Relaxed crystal structures

CuAlS2 (P-42c), relaxed in r2SCAN:
{"group": "P-42c", "cell": {"a": 5.291, "c": 10.489}, "sites": [["Cu", "2e", 0, 0, 0], ["Cu", "2b", 0.5, 0, 0.25], ["Al", "2f", 0.5, 0.5, 0], ["Al", "2d", 0, 0.5, 0.25], ["S", "8n", 0.2478, 0.2552, 0.1247]]}
